Relaxed crystal structures

Zr3AlC (Cmcm), relaxed in PBEsol:
{"group": "Cmcm", "cell": {"a": 3.366, "b": 11.571, "c": 9.083}, "sites": [["Zr", "4c", 0, 0.0429, 0.25], ["Zr", "8f", 0, 0.3721, 0.0419], ["Al", "4c", 0, 0.7481, 0.25], ["C", "4a", 0, 0, 0]]}
